Tetragonal TiPd5P from first principles

This crystal was built from TiPt5P (P4/mmm; itself a constructed crystal) by replacing Pt by Pd.

Our DFT code relaxed the cell in r2SCAN, with our DFT code's soft PAW datasets, plane waves to 500 eV, Gaussian smearing of 0.1 eV. A copy was also relaxed with the hybrid HSE06 (our DFT code), PBEsol (our DFT code) and the machine-learned potential PET-OMat-S.

Computing times, on virtual CPUs of a shared AMD EPYC server
Method | k-points | One run
r2SCAN (our DFT code) | 10×10×6 | 62 s on 1 CPU
PBEsol (our DFT code) | 10×10×6 | 26 s on 1 CPU
TPSS (VASP) | 10×10×6 | not given
mBEEF (VASP) | 10×10×6 | not given
HSE06 (our DFT code) | 8×8×5 | 40 s on 6 CPUs
HISS (our DFT code) | 8×8×5 | 49 s on 6 CPUs
PET-OMat-S | n/a | under 1 s on 1 CPU
PBEsol+DMFT (w2dynamics) | 10×10×6 | not given
One run is the wall time to compute the 7-atom cell from scratch, at fixed geometry with those k-points, plus any analysis of its bands, orbitals and charges, which differs between methods. DMFT's k-points and times are for primitive cells, which can have fewer atoms, and one run covers its bands and all the iterations of its loop.

The formation energy's elemental references include orthorhombic P. HSE06 tends to make a metal's bands too wide and its moments too large, so a GGA is often nearer to measurement. The density of states is a broadened average over interpolated bands, and can be 20% or more from the value at the Fermi level itself.

data_TiPd5P
_symmetry_space_group_name_H-M 'P4/mmm'
_symmetry_Int_Tables_number 123
_cell_length_a 3.921
_cell_length_b 3.921
_cell_length_c 6.794
_cell_angle_alpha 90
_cell_angle_beta 90
_cell_angle_gamma 90
loop_
_atom_site_label
_atom_site_fract_x
_atom_site_fract_y
_atom_site_fract_z
P1 0.5 0.5 0.5
Ti1 0 0 0
Pd1 0.5 0.5 0
Pd2 0 0.5 0.2879

At 0 K, r2SCAN finds no imaginary vibration at the zone centre.

Property | r2SCAN | HSE06 | PBEsol | PET-OMat-S
Formation energy (eV/atom) | −0.628 | −0.747 | −0.646 | −0.618
Volume per atom (Å³) | 14.93 | 14.80 | 14.62 | 15.22
Bulk modulus (GPa) | n/a | 190 | 199 | 165
Density of states at E_F (states/eV per atom) | 0.55 | 0.37 | 0.58 | n/a
Shear modulus (GPa) | n/a | 55 | 68 | 58
Debye temperature from elasticity (K) | n/a | 325 | 357 | 334
Highest phonon at Γ (cm⁻¹) | 321 | 329 | 337 | 312

It has no band gap in r2SCAN, and the states at the Fermi level are mainly Ti d and Pd d. It has none in HSE06 or HISS either. Dynamical mean-field theory (PBEsol+DMFT in w2dynamics; U = 5.1 eV and J = 0.7 eV on Pd d; U = 3.7 eV and J = 0.57 eV on Ti d; a static U of 2 eV on P p) describes the paramagnet at 600 K. Such results depend on U and J, and some true Mott insulators stay metals. The paramagnet is a Fermi liquid. It has a mass enhancement of 1.2 and no large unscreened d moment.